Relaxed surfaces of BaTaO3 (Pn-3)

Miller indices refer to the conventional cell with roughly a = 9.6 Å. A slab's termination, or an adsorbate's site, needn't be the most stable one. Unless it was free, the lattice is the bulk crystal's, which may come from another functional.

A (100) slab with Ta4O14 beyond the crystal's formula (32 Ba, 110 O and 36 Ta atoms, net moment 0.8 μB), relaxed in r2SCAN:
178
Lattice="9.711 0 0 0 19.422 0 0 0 32.2836" pbc="T T F"
Ba 6.33 15.716 8.236
Ba 3.264 12.683 8.32
Ba 6.495 6.842 8.438
O 3.407 10.107 8.421
O 6.265 9.474 8.602
O 8.113 5.052 9.156
O 1.657 14.439 9.196
Ba 7.62 11.554 9.392
O 8.012 14.364 9.373
Ta 4.686 9.697 9.63
O 5.042 17.363 9.659
O 4.736 1.781 9.894
O 4.679 7.71 9.919
O 5.021 11.704 9.943
O 4.83 4.852 9.999
O 4.931 14.568 10.044
Ta 4.947 19.227 10.34
Ta 8.126 4.845 10.938
Ta 1.592 14.571 10.981
Ta 4.835 3.19 11.118
O 6.794 3.427 11.184
O 9.704 3.561 11.187
O 6.813 6.327 11.228
Ta 8.248 14.577 11.204
O 2.784 3.431 11.267
O 9.68 6.126 11.323
O 2.739 6.238 11.251
Ta 4.725 6.285 11.329
O 2.892 13.081 11.271
O 0.05 13.244 11.261
O 0.036 15.858 11.264
O 2.946 15.993 11.272
O 6.587 0.05 11.352
O 3.517 9.748 11.377
O 6.25 9.743 11.427
O 6.904 13.059 11.404
Ta 4.925 13.17 11.397
O 6.857 16.02 11.434
Ta 4.861 16.338 11.396
O 3.237 19.216 11.356
Ta 1.458 4.828 11.542
Ba 1.505 1.325 12.274
Ba 1.431 11.207 12.442
Ba 8.226 8.21 12.518
Ba 8.324 17.979 12.481
O 4.774 4.837 12.627
O 4.857 1.976 12.694
Ta 4.886 9.723 12.747
O 4.898 14.554 12.722
O 4.771 7.671 12.785
O 4.874 11.74 12.845
Ta 4.873 19.17 12.776
O 4.656 17.192 13.198
Ba 7.559 2.058 13.268
O 8.169 4.744 13.293
O 8.263 14.458 13.323
O 1.517 14.586 13.312
Ba 2.006 17.273 13.333
O 1.513 4.87 13.391
Ba 2.106 7.616 13.492
Ba 7.553 11.865 13.584
O 3.294 0.094 14.146
O 3.386 9.804 14.143
O 6.312 9.545 14.161
O 6.412 19.222 14.157
O 0.012 9.629 14.489
O 0.008 19.382 14.522
O 0.1 2.816 14.615
Ba 3.36 3.212 14.619
Ta 9.5 4.779 14.632
O 9.593 6.78 14.617
O 0.146 12.494 14.617
Ta 0.09 14.504 14.58
Ba 6.294 6.329 14.718
Ba 6.479 15.987 14.707
O 9.58 16.505 14.667
Ba 3.31 12.986 14.755
O 7.709 1.426 16.022
O 1.999 17.902 16.031
Ta 0 1.297 16.142
O 4.855 1.28 16.142
O 1.352 4.796 16.135
O 8.359 4.796 16.148
O 4.855 8.067 16.142
O 1.991 8.208 16.059
Ta 0 8.293 16.142
Ta 3.514 9.659 16.126
Ta 0 10.974 16.142
O 7.731 11.085 16.071
O 4.855 11.262 16.142
O 1.342 14.475 16.145
O 8.369 14.475 16.139
Ta 0 18.025 16.142
O 4.855 18.079 16.142
Ta 3.327 19.373 16.12
O 7.72 8.208 16.225
Ta 6.197 9.659 16.157
O 1.98 11.085 16.212
Ta 6.384 19.373 16.163
O 2.002 1.426 16.262
O 7.712 17.902 16.253
Ba 6.401 12.986 17.529
Ba 3.417 6.329 17.566
Ba 3.232 15.987 17.577
O 0.131 16.505 17.617
O 9.611 2.816 17.669
Ba 6.351 3.212 17.665
Ta 0.211 4.779 17.652
O 0.118 6.78 17.667
O 9.565 12.494 17.667
Ta 9.621 14.504 17.704
O 9.699 9.629 17.794
O 9.703 19.382 17.762
O 6.417 0.094 18.137
O 3.399 9.545 18.123
O 6.325 9.804 18.141
O 3.299 19.222 18.126
Ba 2.158 11.865 18.7
Ba 7.605 7.616 18.792
O 8.197 4.87 18.892
Ba 2.152 2.058 19.016
O 1.542 4.744 18.991
O 1.448 14.458 18.961
O 8.194 14.586 18.972
Ba 7.705 17.273 18.95
O 5.055 17.192 19.086
O 4.837 11.74 19.439
O 4.94 7.671 19.499
Ta 4.825 9.723 19.537
Ta 4.838 19.17 19.508
O 4.854 1.976 19.59
O 4.813 14.554 19.562
O 4.937 4.837 19.656
Ba 1.485 8.21 19.766
Ba 8.28 11.207 19.842
Ba 1.387 17.979 19.802
Ba 8.206 1.325 20.009
Ta 8.253 4.828 20.742
O 2.854 16.02 20.85
O 3.124 0.05 20.932
O 3.461 9.743 20.856
O 6.194 9.748 20.906
O 2.807 13.059 20.88
Ta 4.786 13.17 20.886
Ta 4.85 16.338 20.888
O 6.474 19.216 20.928
O 6.927 3.431 21.017
O 0.031 6.126 20.961
O 6.972 6.238 21.033
Ta 4.986 6.285 20.955
O 6.819 13.081 21.013
O 9.661 13.244 21.023
O 9.675 15.858 21.02
O 6.765 15.993 21.012
O 2.917 3.427 21.099
O 0.007 3.561 21.097
O 2.898 6.327 21.056
Ta 1.463 14.577 21.08
Ta 4.876 3.19 21.165
Ta 1.585 4.845 21.346
Ta 8.119 14.571 21.302
Ta 4.764 19.227 21.943
O 4.78 14.568 22.24
O 4.881 4.852 22.285
O 4.69 11.704 22.341
O 4.975 1.781 22.39
O 5.032 7.71 22.364
O 4.669 17.363 22.624
Ta 5.025 9.697 22.654
Ba 2.091 11.554 22.892
O 1.699 14.364 22.911
O 1.598 5.052 23.128
O 8.054 14.439 23.087
O 3.446 9.474 23.681
Ba 3.216 6.842 23.845
O 6.304 10.107 23.863
Ba 6.447 12.683 23.964
Ba 3.381 15.716 24.048

A (100) slab with Ba4O6 beyond the crystal's formula (18 Ba, 48 O and 14 Ta atoms, net moment 2 μB), relaxed in r2SCAN:
80
Lattice="9.711 0 0 0 9.711 0 0 0 30.3665" pbc="T T F"
Ba 8.059 2.694 7.422
O 0.444 3.507 7.998
O 9.45 6.523 8.248
O 7.806 4.453 9.125
Ta 0.096 4.945 9.201
Ba 1.059 8.278 9.386
O 1.97 5.168 9.572
Ba 7.176 7.065 9.821
O 4.789 1.459 9.895
Ba 2.31 2.516 9.946
O 4.821 8.176 9.924
O 0.032 3.515 10.818
O 9.524 6.327 10.862
Ta 4.794 9.692 11.014
Ba 6.747 3.02 11.076
O 2.795 9.63 11.199
O 6.833 9.671 11.249
Ba 3.286 6.402 11.335
O 0.01 9.602 11.404
O 1.559 1.97 12.63
Ta 8.194 9.633 12.617
O 4.888 1.262 12.732
Ta 0.069 3.478 12.722
O 8.333 1.903 12.78
Ta 9.677 6.17 12.772
O 1.458 7.71 12.765
O 8.194 7.691 12.843
O 4.791 8.314 12.779
Ta 1.531 9.709 12.795
O 8.154 4.702 12.93
O 1.591 4.903 12.883
Ba 6.344 6.222 14.014
Ba 3.356 3.277 14.141
O 0.05 9.707 14.075
O 2.858 0.017 14.237
Ta 4.933 9.655 14.184
O 6.907 9.673 14.202
O 0.142 3.347 14.81
O 9.693 6.28 14.832
Ba 7.364 2.369 15.181
Ba 2.515 7.219 15.179
O 4.837 1.424 15.534
O 4.998 8.202 15.557
O 7.713 4.874 16.129
Ta 0.076 4.8 16.183
O 2.051 4.817 16.165
Ba 8.21 8.132 16.225
Ba 1.488 1.366 16.35
O 4.904 4.853 16.291
O 3.297 9.559 17.437
O 6.446 0.048 17.484
O 3.338 2.835 17.522
Ta 4.82 1.314 17.595
O 6.313 2.855 17.599
O 9.646 3.458 17.588
Ta 6.386 4.854 17.572
O 0.032 6.118 17.634
O 3.476 6.759 17.586
Ta 4.923 8.334 17.646
Ta 3.338 4.777 17.749
O 6.413 6.826 17.738
Ba 8.141 1.547 19.029
O 4.865 4.745 18.962
O 1.977 4.815 19.118
O 7.65 4.774 19.167
Ba 1.893 7.876 19.292
Ta 9.649 4.836 19.353
O 4.668 1.472 19.505
O 4.886 8.371 19.549
O 9.676 3.321 20.444
Ba 7.166 7.372 20.42
Ba 2.32 2.211 20.547
O 9.644 6.315 20.471
O 6.825 0.312 20.793
Ba 5.915 3.424 20.981
Ta 4.952 0.09 21.165
O 2.951 9.31 21.244
O 4.596 1.669 22.119
O 5.301 8.364 22.37
Ba 3.205 7.552 22.949

A (100) slab with Ba4O6 beyond the crystal's formula (40 Ba, 114 O and 36 Ta atoms, net moment 10.2 μB), relaxed in r2SCAN:
190
Lattice="9.711 0 0 0 19.422 0 0 0 32.2836" pbc="T T F"
Ba 3.551 5.791 7.964
Ba 5.982 15.613 8.085
Ba 7.202 7.133 8.408
Ba 2.791 12.421 8.406
O 6.344 9.629 8.475
O 3.344 9.852 8.536
O 5.056 0.642 8.639
O 7.313 17.986 8.721
Ba 0.092 16.834 8.841
O 8.181 4.9 9.129
Ba 2.82 1.647 9.206
O 1.884 4.475 9.265
O 1.45 14.576 9.266
O 7.987 14.726 9.318
Ba 7.768 11.569 9.41
O 4.784 7.621 9.634
Ta 4.855 9.591 9.588
Ta 5.925 18.812 9.617
O 4.855 4.736 9.714
O 4.921 11.688 9.848
O 4.817 17.298 9.791
Ba 1.642 8.31 9.892
O 4.778 14.544 10.045
Ta 8.244 4.804 10.907
Ta 1.622 4.751 11.076
O 0.108 6.1 11.103
O 6.963 6.364 11.149
Ta 1.452 14.474 11.114
O 0.046 3.503 11.25
O 2.838 6.34 11.213
O 2.765 13.015 11.213
Ta 8.083 14.659 11.204
O 6.875 3.42 11.254
Ta 4.913 6.205 11.271
O 3.517 9.605 11.323
O 6.183 9.742 11.293
Ta 4.812 12.971 11.276
O 6.804 13.13 11.326
O 9.582 13.283 11.276
O 9.641 15.931 11.262
O 2.753 15.977 11.311
O 3.471 0.298 11.365
O 2.915 3.242 11.444
Ta 4.933 3.716 11.409
Ta 4.691 16.042 11.429
O 6.349 19.412 11.382
O 6.751 16.068 11.487
Ba 8.329 8.21 12.503
Ba 1.307 1.495 12.622
Ba 8.252 17.984 12.642
Ta 4.728 0.199 12.729
Ta 4.877 9.615 12.727
Ba 1.426 11.057 12.658
O 4.751 14.543 12.67
O 4.685 17.494 12.713
O 4.967 7.679 12.773
O 4.784 11.714 12.771
O 5.009 2.085 12.892
O 4.813 4.946 13.002
O 1.477 4.805 13.294
O 8.265 4.856 13.3
O 1.433 14.596 13.29
O 8.203 14.576 13.343
Ba 7.555 2.199 13.417
Ba 2.071 17.334 13.403
Ba 7.356 12.044 13.654
Ba 2.535 7.154 13.775
O 3.385 0.165 14.14
O 3.416 9.709 14.133
O 6.32 9.652 14.142
O 6.287 19.322 14.119
O -0.001 -0.002 14.488
O 0.085 2.846 14.646
Ta 9.694 4.796 14.558
O 9.688 6.884 14.645
Ta 0.003 14.636 14.587
O 9.601 16.588 14.638
Ba 3.355 3.295 14.733
Ba 6.397 6.326 14.697
O 0.054 12.554 14.657
Ba 3.333 13.089 14.734
O 9.686 9.729 14.797
Ba 6.354 16.122 14.77
Ta 6.198 0.005 16.076
Ta 0 1.336 16.142
O 7.734 1.426 16.054
O 4.855 1.591 16.142
O 8.377 4.88 16.131
O 4.855 8.091 16.142
Ta 0 8.175 16.142
O 1.978 8.243 16.128
Ta 3.513 9.701 16.133
Ta 0 11.232 16.142
O 1.997 11.186 16.134
O 4.855 11.29 16.142
O 1.327 14.574 16.124
O 4.855 17.842 16.142
O 1.984 18.004 16.058
Ta 0 18.098 16.142
Ta 3.513 0.005 16.208
O 1.977 1.426 16.229
O 1.334 4.88 16.152
O 7.733 8.243 16.156
Ta 6.198 9.701 16.15
O 7.714 11.186 16.15
O 8.384 14.574 16.16
O 7.727 18.004 16.226
O 0.025 9.729 17.486
Ba 6.378 13.089 17.55
Ba 3.357 16.122 17.513
O 9.626 2.846 17.638
Ba 6.356 3.295 17.551
Ba 3.314 6.326 17.586
O 0.023 6.884 17.639
O 9.657 12.554 17.627
O 0.11 16.588 17.646
Ta 0.017 4.796 17.725
Ta 9.708 14.636 17.696
O 0.001 -0.002 17.796
O 6.326 0.165 18.144
O 3.391 9.652 18.142
O 6.295 9.709 18.151
O 3.424 19.322 18.164
Ba 7.176 7.154 18.509
Ba 2.355 12.044 18.63
Ba 2.156 2.199 18.866
O 1.507 14.576 18.941
Ba 7.64 17.334 18.881
O 8.234 4.805 18.989
O 1.445 4.856 18.983
O 8.278 14.596 18.994
O 4.898 4.946 19.282
O 4.702 2.085 19.392
O 4.744 7.679 19.51
O 4.927 11.714 19.513
Ta 4.983 0.199 19.555
Ta 4.834 9.615 19.556
Ba 8.285 11.057 19.626
O 4.96 14.543 19.614
O 5.026 17.494 19.571
Ba 1.459 17.984 19.641
Ba 8.404 1.495 19.661
Ba 1.382 8.21 19.781
O 6.796 3.242 20.84
O 2.96 16.068 20.796
O 6.24 0.298 20.919
Ta 4.778 3.716 20.874
Ta 5.02 16.042 20.855
O 3.362 19.412 20.902
O 2.836 3.42 21.03
O 9.665 3.503 21.034
Ta 4.798 6.205 21.012
O 6.194 9.605 20.96
O 3.528 9.742 20.991
Ta 4.899 12.971 21.008
O 2.907 13.13 20.958
O 0.129 13.283 21.008
O 0.069 15.931 21.021
O 6.958 15.977 20.972
O 6.873 6.34 21.071
O 2.748 6.364 21.135
O 6.946 13.015 21.071
Ta 1.628 14.659 21.08
Ta 8.089 4.751 21.208
O 9.603 6.1 21.181
Ta 8.259 14.474 21.17
Ta 1.467 4.804 21.377
O 4.933 14.544 22.238
Ba 8.069 8.31 22.392
O 4.79 11.688 22.435
O 4.894 17.298 22.493
O 4.856 4.736 22.57
O 4.927 7.621 22.649
Ta 4.856 9.591 22.696
Ta 3.786 18.812 22.667
Ba 1.943 11.569 22.873
O 7.827 4.475 23.019
O 8.261 14.576 23.018
O 1.724 14.726 22.966
Ba 6.891 1.647 23.078
O 1.53 4.9 23.154
Ba 9.619 16.834 23.443
O 4.655 0.642 23.645
O 2.397 17.986 23.563
O 6.367 9.852 23.747
O 3.367 9.629 23.808
Ba 2.509 7.133 23.876
Ba 6.92 12.421 23.878
Ba 3.729 15.613 24.199
Ba 6.16 5.791 24.32

A (100) slab (24 Ba, 72 O and 24 Ta atoms, net moment 3.8 μB), relaxed in r2SCAN:
120
Lattice="9.711 0 0 0 9.711 0 0 0 35.222" pbc="T T F"
Ba 8.227 8.19 7.393
O 9.355 3.203 8.327
Ba 6.795 2.977 8.436
O 0.089 6.554 8.36
Ba 2.929 6.719 8.54
O 6.89 0.178 8.715
O 2.935 9.472 8.974
O 9.61 9.64 9.107
Ta 4.959 9.574 9.318
Ta 0.028 3.289 10.075
O 4.976 1.613 10.203
O 1.272 4.837 10.212
Ta 9.591 6.364 10.194
O 1.443 1.98 10.329
O 8.334 4.833 10.322
O 8.132 7.709 10.339
Ta 1.459 9.684 10.258
O 8.173 1.993 10.416
O 1.407 7.671 10.397
O 4.64 7.914 10.433
Ta 7.966 0.026 10.465
Ba 3.412 3.333 11.513
Ba 6.211 6.223 11.522
O 9.696 9.674 11.689
O 2.851 0.048 11.773
Ta 5 9.658 11.767
O 7.012 0.136 12.211
O 9.675 3.361 12.336
O 0.021 6.321 12.32
Ba 7.034 2.762 12.617
Ba 2.615 7.157 12.63
O 4.771 1.485 13.173
O 4.983 8.205 13.211
O 4.874 4.835 13.535
Ba 1.502 1.446 13.628
Ta 0.037 4.818 13.572
O 2.006 4.788 13.649
O 7.755 4.994 13.718
Ba 8.15 8.075 13.792
Ta 4.858 1.345 15.123
O 3.236 0.021 15.224
O 3.42 2.861 15.164
O 6.298 2.87 15.185
O 0.023 3.502 15.171
Ta 3.527 4.835 15.168
Ta 6.207 4.875 15.185
O 0.045 6.213 15.192
O 3.403 6.83 15.169
Ta 4.835 8.36 15.186
O 6.277 6.851 15.26
O 6.431 9.673 15.274
Ba 8.182 1.397 16.611
Ba 1.494 8.24 16.648
O 7.727 4.819 16.657
Ta 0.001 4.881 16.658
O 1.994 4.854 16.676
O 4.861 4.862 16.8
O 4.86 1.453 17.189
O 4.782 8.256 17.209
Ba 2.298 2.307 17.464
Ba 7.154 7.162 17.758
O 9.638 3.4 18.013
O 0.005 6.308 18.033
O 0.005 0.006 18.422
O 6.849 9.709 18.546
Ta 4.857 0.025 18.564
Ba 6.35 3.384 18.574
Ba 3.327 6.253 18.611
O 2.871 9.675 18.565
O 1.575 4.818 19.948
Ta 1.351 0.019 20.037
O 4.9 1.358 20.03
O 1.422 1.995 19.962
Ta 9.69 3.504 20.036
O 8.092 4.876 19.998
O 1.443 7.726 20.037
O 8.259 1.975 20.053
Ta 0.003 6.201 20.099
O 8.275 7.716 20.058
O 4.879 8.358 20.051
Ta 8.382 9.69 20.054
Ba 3.295 3.22 21.43
O 2.899 0.139 21.504
Ba 6.357 6.302 21.594
O 6.862 9.643 21.573
O 0.019 9.691 21.687
Ta 4.893 9.673 21.65
O 0.127 3.35 22.011
O 9.627 6.34 22.049
Ba 7.471 2.302 22.592
Ba 2.178 7.618 22.605
O 4.877 1.466 22.902
O 4.82 8.217 22.886
O 2.156 4.992 23.011
O 7.707 4.904 23.449
Ta 0.145 4.802 23.455
O 4.841 4.819 23.533
Ba 1.355 1.367 23.7
Ba 8.268 8.189 23.709
O 6.262 2.815 24.825
O 9.495 3.059 24.789
Ta 3.11 4.881 24.757
O 3.318 6.849 24.806
O 3.276 2.854 24.883
O 6.298 6.836 24.893
O 3.479 9.689 24.9
Ta 4.735 1.508 25.028
Ta 6.315 4.829 24.964
O 0.12 6.468 25.019
O 6.128 9.693 25.01
Ta 4.884 8.144 25.147
Ta 0.103 4.719 25.904
O 4.754 4.784 26.114
O 7.791 4.616 26.247
O 2.035 5.034 26.507
Ba 7.785 1.864 26.682
Ba 1.939 7.833 26.786
O 4.945 1.699 26.862
O 4.5 8.058 26.895
Ba 3.372 3.334 27.829

A (100) slab with Ba4O4 beyond the crystal's formula (16 Ba, 40 O and 12 Ta atoms, net moment 4 μB), relaxed in r2SCAN:
68
Lattice="9.711 0 0 0 9.711 0 0 0 27.4281" pbc="T T F"
Ba 1.094 8.408 8.059
O 4.671 1.524 8.538
Ba 2.17 2.461 8.544
O 4.742 8.243 8.592
Ba 7.15 7.365 8.651
O 9.645 6.545 9.232
Ba 6.869 2.868 9.294
O 9.573 3.298 9.281
Ta 4.691 0.069 9.67
O 2.692 0.009 9.775
O 6.755 0.053 9.815
Ba 3.339 6.487 10.003
O 9.647 9.695 9.983
Ta 9.693 3.547 11.111
Ta 9.65 6.23 11.088
Ta 8.118 0.004 11.209
O 1.498 2.019 11.176
O 1.543 4.911 11.246
O 8.12 7.738 11.233
O 8.188 1.971 11.31
O 8.108 4.817 11.313
O 1.43 7.792 11.292
Ta 1.446 0.067 11.391
O 4.826 1.297 11.357
O 4.682 8.361 11.402
Ba 3.359 3.315 12.505
O 9.648 0.058 12.644
Ba 6.366 6.297 12.623
O 2.765 0.091 12.839
O 6.841 9.664 12.784
Ta 4.853 9.694 12.862
O 9.661 6.308 13.236
O 0.076 3.398 13.28
Ba 7.283 2.428 13.714
Ba 2.428 7.283 13.714
O 4.779 1.457 14.148
O 4.905 8.258 14.192
O 2.09 4.765 14.589
Ta 0.002 4.873 14.567
O 7.725 4.902 14.644
O 4.919 4.797 14.785
Ba 8.201 8.27 14.805
Ba 1.496 1.541 14.923
Ta 3.41 4.788 16.037
O 0.174 6.205 16.026
O 6.459 0.039 16.115
O 6.378 2.885 16.119
O 0.029 3.559 16.071
O 3.426 6.774 16.137
Ta 6.449 4.851 16.219
O 6.447 6.829 16.195
O 3.313 9.656 16.182
Ta 4.874 1.309 16.318
O 3.358 2.836 16.252
Ta 4.917 8.336 16.34
O 4.92 4.872 17.445
Ba 1.516 8.079 17.426
O 7.812 4.803 17.613
O 2.164 4.847 17.653
Ta 0.164 4.786 17.758
O 4.994 1.558 18.147
Ba 7.698 1.987 18.135
O 4.921 8.021 18.196
O 0.113 6.324 18.836
Ba 7.417 7.201 18.777
Ba 2.686 2.394 18.884
O 0.184 3.331 18.89
Ba 3.761 6.159 19.369

A (100) slab with Ta2O8 beyond the crystal's formula (34 Ba, 110 O and 36 Ta atoms, net moment 2.9 μB), relaxed in r2SCAN:
180
Lattice="9.711 0 0 0 19.422 0 0 0 32.2836" pbc="T T F"
Ba 6.016 15.716 8.039
Ba 6.53 6.802 8.437
O 3.361 10.042 8.427
Ba 3.038 12.594 8.406
O 6.244 9.46 8.59
Ba 0.195 16.745 8.838
O 8.134 4.974 9.143
O 1.555 14.649 9.286
Ba 7.577 11.452 9.384
O 8.028 14.914 9.4
Ta 4.656 9.652 9.621
O 4.923 17.315 9.701
O 4.974 1.68 9.915
O 4.702 7.677 9.907
O 4.97 11.69 9.921
O 4.883 4.8 10.002
O 4.922 14.623 10.103
O 7.273 18.968 10.16
Ta 5.47 19.16 10.264
Ta 8.176 4.797 10.924
Ta 4.894 3.119 11.114
Ta 1.594 14.547 11.144
O 2.832 3.394 11.201
O 6.845 3.391 11.24
O 0.044 3.52 11.197
O 6.865 6.302 11.18
O 2.856 13.049 11.202
O 9.691 13.29 11.234
O 0.027 6.082 11.266
O 2.795 6.205 11.254
Ta 4.784 6.234 11.325
O 6.911 13.098 11.295
Ta 8.197 14.646 11.251
O 0.028 15.942 11.319
O 2.892 15.996 11.343
O 3.525 9.716 11.378
O 6.273 9.757 11.408
Ta 4.92 13.153 11.376
Ta 4.853 16.338 11.432
O 3.546 19.234 11.405
Ta 1.511 4.799 11.527
O 6.803 16.015 11.693
Ba 1.571 1.29 12.202
Ba 8.256 18.116 12.393
Ba 8.26 8.16 12.514
Ba 1.432 11.153 12.5
O 4.842 4.83 12.635
O 4.813 2.024 12.729
Ta 4.914 9.704 12.735
O 4.822 14.493 12.733
O 4.835 7.658 12.764
O 4.889 11.731 12.815
Ta 4.827 19.144 12.842
O 4.538 17.18 13.208
O 8.211 4.819 13.281
O 8.25 14.43 13.339
O 1.484 14.552 13.284
O 1.547 4.874 13.377
Ba 1.951 17.3 13.417
Ba 7.433 2.239 13.524
Ba 2.182 7.572 13.514
Ba 7.558 11.854 13.544
O 3.407 9.803 14.136
O 6.37 19.257 14.079
O 3.294 0.162 14.179
O 6.319 9.555 14.161
O 0.016 9.648 14.483
O 0.027 19.401 14.5
O 0.1 2.862 14.611
Ta 9.541 4.812 14.627
O 9.638 6.817 14.609
O 0.134 12.493 14.615
Ta 0.041 14.506 14.598
Ba 3.313 3.179 14.689
Ba 6.302 6.356 14.732
O 9.561 16.48 14.667
Ba 3.334 13.003 14.757
Ba 6.479 16.082 14.756
O 7.732 1.417 16.007
Ta 0 1.295 16.142
O 4.855 1.552 16.142
O 8.36 4.836 16.126
O 4.855 8.086 16.142
O 1.991 8.232 16.067
Ta 0 8.319 16.142
Ta 3.513 9.68 16.125
Ta 0 10.994 16.142
O 7.728 11.102 16.065
O 4.855 11.282 16.142
O 1.342 14.467 16.137
O 8.369 14.467 16.147
O 4.855 17.823 16.142
O 1.981 17.947 16.063
Ta 0 18.044 16.142
Ta 3.5 19.388 16.119
O 1.351 4.836 16.158
O 7.72 8.232 16.217
Ta 6.198 9.68 16.159
O 1.983 11.102 16.218
O 7.73 17.947 16.221
Ta 6.211 19.388 16.165
O 1.979 1.417 16.277
Ba 6.377 13.003 17.526
Ba 3.232 16.082 17.527
Ba 6.398 3.179 17.595
Ba 3.409 6.356 17.552
O 0.15 16.48 17.617
O 9.611 2.862 17.673
Ta 0.17 4.812 17.656
O 0.073 6.817 17.675
O 9.577 12.493 17.668
Ta 9.67 14.506 17.685
O 9.695 9.648 17.801
O 9.684 19.401 17.784
O 6.417 0.162 18.105
O 3.392 9.555 18.123
O 6.304 9.803 18.148
O 3.341 19.257 18.205
Ba 2.153 11.854 18.739
Ba 2.278 2.239 18.759
Ba 7.529 7.572 18.769
O 8.164 4.874 18.907
O 1.461 14.43 18.945
Ba 7.76 17.3 18.867
O 1.5 4.819 19.003
O 8.227 14.552 19
O 5.173 17.18 19.076
Ta 4.884 19.144 19.441
O 4.876 7.658 19.52
Ta 4.797 9.704 19.549
O 4.822 11.731 19.468
O 4.898 2.024 19.555
O 4.869 4.83 19.649
O 4.889 14.493 19.551
Ba 1.451 8.16 19.77
Ba 8.279 11.153 19.783
Ba 1.455 18.116 19.89
Ba 8.14 1.29 20.082
O 2.908 16.015 20.591
Ta 8.2 4.799 20.757
O 6.186 9.716 20.906
O 3.438 9.757 20.875
Ta 4.791 13.153 20.908
O 6.819 15.996 20.941
Ta 4.858 16.338 20.851
O 6.165 19.234 20.879
O 2.866 3.391 21.044
O 9.684 6.082 21.018
Ta 4.927 6.234 20.959
O 6.916 6.205 21.03
O 2.8 13.098 20.989
O 0.02 13.29 21.05
Ta 1.514 14.646 21.033
O 9.683 15.942 20.965
O 6.879 3.394 21.083
O 9.667 3.52 21.087
O 2.846 6.302 21.103
O 6.855 13.049 21.082
Ta 8.117 14.547 21.14
Ta 4.817 3.119 21.17
Ta 1.535 4.797 21.359
Ta 4.241 19.16 22.019
O 2.438 18.968 22.123
O 4.789 14.623 22.181
O 4.828 4.8 22.282
O 4.737 1.68 22.369
O 5.009 7.677 22.377
O 4.741 11.69 22.363
O 4.788 17.315 22.583
Ta 5.055 9.652 22.662
Ba 2.134 11.452 22.9
O 1.683 14.914 22.884
O 8.156 14.649 22.998
O 1.577 4.974 23.141
Ba 9.516 16.745 23.446
O 3.467 9.46 23.694
Ba 3.181 6.802 23.847
O 6.35 10.042 23.856
Ba 6.673 12.594 23.877
Ba 3.695 15.716 24.244
